Relaxed structures from a DFT study of the Σ3 (55-1)/(117)[1-10] asymmetric tilt grain boundary in fcc Rh

They can include metastable forms and reference structures, such as a clean host or a free molecule. Learned potentials proposed many of the starting structures, and made any amorphous part.

One form of the boundary (Rh46), relaxed in r2SCAN:
46
Lattice="2.6874 0 0 1.3437 9.5961 -0.0041 -1.3437 4.0631 24.8725" pbc="T T T"
Rh 0 0 0
Rh 2.687 3.783 0.548
Rh 2.687 7.511 1.039
Rh 1.344 1.686 1.599
Rh 1.344 5.493 2.14
Rh 1.344 9.195 2.65
Rh 2.687 3.376 3.166
Rh 2.687 7.215 3.774
Rh 1.344 1.236 4.241
Rh 1.344 5.09 4.735
Rh 1.344 8.932 5.598
Rh 0 2.937 5.715
Rh 2.687 6.738 6.363
Rh 1.344 4.563 7.282
Rh 1.344 1.66 7.541
Rh 2.687 8.701 8.076
Rh 2.687 6.137 8.874
Rh 0 3.389 9.231
Rh 1.344 10.389 9.706
Rh 1.344 7.834 10.317
Rh 1.344 5.094 10.866
Rh 1.344 2.469 11.352
Rh 2.687 9.495 11.909
Rh 0 6.824 12.437
Rh 0 4.153 12.965
Rh 1.344 11.18 13.522
Rh 1.344 8.554 14.008
Rh 1.344 5.815 14.557
Rh 1.344 3.259 15.168
Rh 2.687 10.259 15.644
Rh 0 7.512 16
Rh 0 4.948 16.799
Rh 1.344 11.989 17.333
Rh 1.344 9.086 17.592
Rh 0 6.91 18.511
Rh 2.687 10.711 19.159
Rh 1.344 4.716 19.276
Rh 1.344 8.558 20.14
Rh 1.344 12.412 20.633
Rh 0 6.433 21.1
Rh 0 10.273 21.708
Rh 1.344 4.454 22.225
Rh 1.344 8.156 22.735
Rh 1.344 11.963 23.275
Rh 0 6.137 23.835
Rh 0 9.865 24.326

One form of the boundary (Rh46), relaxed in r2SCAN:
46
Lattice="2.6874 0 0 1.3437 9.5961 -0.0017 0 0.841 24.7652" pbc="T T T"
Rh 0.672 4.798 0
Rh 3.359 8.55 0.538
Rh 2.016 2.737 1.034
Rh 2.016 6.513 1.631
Rh 0.672 0.616 2.106
Rh 0.672 4.454 2.641
Rh 3.359 8.211 3.258
Rh 2.016 2.307 3.619
Rh 2.016 6.158 4.379
Rh 0.672 0.383 4.853
Rh 0.672 3.864 5.139
Rh 3.359 8 5.965
Rh 2.016 2.175 6.546
Rh 3.359 5.561 6.77
Rh 2.016 9.73 7.584
Rh 2.016 7.189 8.218
Rh 2.016 4.358 8.601
Rh 2.016 1.841 9.167
Rh 3.359 8.84 9.769
Rh 3.359 6.122 10.241
Rh 0.672 3.514 10.777
Rh 0.672 0.912 11.342
Rh 2.016 7.826 11.829
Rh 2.016 5.216 12.383
Rh 2.016 2.607 12.936
Rh 3.359 9.52 13.424
Rh 3.359 6.918 13.988
Rh 0.672 4.311 14.524
Rh 0.672 1.592 14.997
Rh 2.016 8.591 15.599
Rh 2.016 6.075 16.164
Rh 2.016 3.244 16.547
Rh 2.016 0.703 17.181
Rh 0.672 4.872 17.995
Rh 2.016 8.258 18.219
Rh 0.672 2.432 18.801
Rh 3.359 6.569 19.626
Rh 3.359 10.049 19.912
Rh 2.016 4.275 20.387
Rh 2.016 8.125 21.147
Rh 0.672 2.222 21.508
Rh 3.359 5.979 22.124
Rh 3.359 9.816 22.66
Rh 2.016 3.919 23.135
Rh 2.016 7.696 23.732
Rh 0.672 1.882 24.228
